Relaxed structures: Pca21 Bi2MoO6(110) on R-3m LiCoO2(10-14)

1 cell of Bi2MoO6(110) on 6 of LiCoO2(10-14), with [001] along [1-210]; the film is strained by +2.4% and −0.9% in the plane and +0.3% along its normal. The learned potential PET-MAD placed the film on the substrate, for up to three pairs of terminations. DFT then relaxed up to 6 Å on each side of the interface, with the rest of the substrate held and the rest of the film rigid, and the same atoms of each slab alone.

The strained slab of Pca21 Bi2MoO6(110) alone (32 Bi, 16 Mo and 96 O atoms), relaxed in r2SCAN+rVV10:
144
Lattice="5.6061 0 0 0 16.9231 0 0 0 34.56" pbc="T T F"
O 2.463 13.145 6.792
O 0.136 4.168 6.946
O 0.121 11.644 7.142
Bi 4.405 6.593 7.426
Bi 4.342 14.802 7.547
O 2.319 2.534 7.612
O 2.328 5.564 7.939
O 0.239 8.132 8.049
Mo 1.424 12.398 7.98
Mo 1.44 3.961 8.066
O 3.071 16.383 8.116
O 3.166 8.146 8.175
O 0.074 16.384 8.251
Bi 4.37 1.149 8.822
O 0.552 13.734 8.92
Bi 4.466 9.762 8.977
O 2.176 11.115 8.988
O 3.464 13.652 9.254
O 4.995 6.016 9.4
O 0.539 3.64 9.615
Bi 1.595 7.465 9.57
O 3.251 3.897 9.814
Bi 1.532 15.954 9.821
O 5.145 11.699 10.493
O 3.211 0.726 10.583
O 0.356 0.805 10.598
O 0.357 9.08 10.589
Mo 4.506 4.708 10.694
O 3.171 9.136 10.723
Mo 4.586 13.421 10.687
O 5.04 15.181 10.752
Bi 1.585 10.673 11.438
Bi 1.568 2.366 11.642
O 0.794 5.588 11.715
O 4.984 3.321 11.783
O 3.608 5.699 11.862
O 0.771 13.388 11.933
O 3.493 13.287 12.051
Bi 4.432 16.917 12.295
O 2.281 15.714 12.393
Bi 4.326 8.428 12.51
O 2.1 7.543 13.114
O 3.193 1.513 13.244
O 0.319 10.018 13.228
Mo 1.654 14.238 13.236
O 0.399 1.552 13.342
Mo 1.656 5.763 13.252
O 3.117 10.06 13.333
O 2.207 4.018 13.532
Bi 4.399 3.135 14.073
O 2.108 12.753 14.234
O 0.303 14.87 14.18
Bi 4.331 11.678 14.295
O 0.308 5.807 14.391
O 3.106 15.094 14.786
O 4.913 8.156 14.94
Bi 1.538 9.231 14.877
O 3.109 6.036 14.997
Bi 1.598 0.854 15.093
O 5.004 16.882 15.643
O 3.2 2.429 15.822
O 0.315 10.844 15.839
O 0.39 2.474 15.937
Mo 4.464 6.671 15.935
O 3.123 10.887 15.948
Mo 4.455 15.139 15.924
O 4.9 13.356 16.057
Bi 1.532 12.456 16.667
O 4.999 5.11 16.776
Bi 1.591 4.082 16.887
O 0.827 7.318 16.895
O 0.822 15.197 17.081
O 3.634 7.444 17.296
Bi 4.396 1.644 17.484
O 3.624 15.317 17.481
O 2.192 0.606 17.593
Bi 4.344 10.189 17.705
O 2.1 9.281 18.314
O 3.193 3.251 18.445
O 0.319 11.756 18.429
Mo 1.654 15.975 18.437
O 0.399 3.289 18.543
Mo 1.656 7.501 18.453
O 3.117 11.798 18.534
O 2.207 5.756 18.733
Bi 4.399 4.873 19.274
O 2.108 14.491 19.435
O 0.303 16.607 19.381
Bi 4.331 13.416 19.496
O 0.308 7.544 19.592
O 3.106 16.832 19.987
O 4.913 9.893 20.141
Bi 1.538 10.968 20.078
O 3.109 7.773 20.198
Bi 1.598 2.591 20.294
O 5.004 1.696 20.845
O 3.2 4.167 21.023
O 0.315 12.582 21.04
O 0.39 4.211 21.138
Mo 4.464 8.408 21.136
O 3.123 12.624 21.149
Mo 4.455 16.877 21.125
O 4.9 15.093 21.258
Bi 1.532 14.194 21.868
O 4.999 6.848 21.977
O 0.855 9.148 21.991
Bi 1.591 5.82 22.087
O 0.795 0.014 22.508
O 3.651 9.21 22.482
O 2.181 2.39 22.579
O 3.598 0.126 22.667
Bi 4.377 3.379 22.696
Bi 4.355 11.918 22.941
Mo 1.607 9.215 23.592
Mo 1.702 1.006 23.669
O 3.135 4.968 23.738
O 0.364 13.458 23.668
O 0.367 5.039 23.801
O 2.154 7.485 23.779
O 2.228 10.926 23.767
O 3.131 13.517 23.779
Bi 4.421 6.699 24.524
O 0.448 1.811 24.551
O 0.182 9.208 24.603
O 3.322 2.105 24.78
Bi 4.402 15.153 24.796
O 2.201 16.61 24.958
Bi 1.67 12.864 25.368
Bi 1.679 4.587 25.487
O 4.752 11.552 25.482
O 3.068 8.95 25.72
O 3.146 6.102 26.23
O 0.518 6.397 26.154
O 0.379 14.466 26.169
Mo 4.249 1.716 26.3
O 3.031 14.47 26.3
O 5.106 0.083 26.382
Mo 4.353 10.121 26.465
O 5.161 3.1 26.796
Bi 1.601 16.035 26.924
Bi 1.88 7.657 27.117
O 0.106 9.257 27.225
O 2.964 1.504 27.443
O 3.451 10.74 27.765
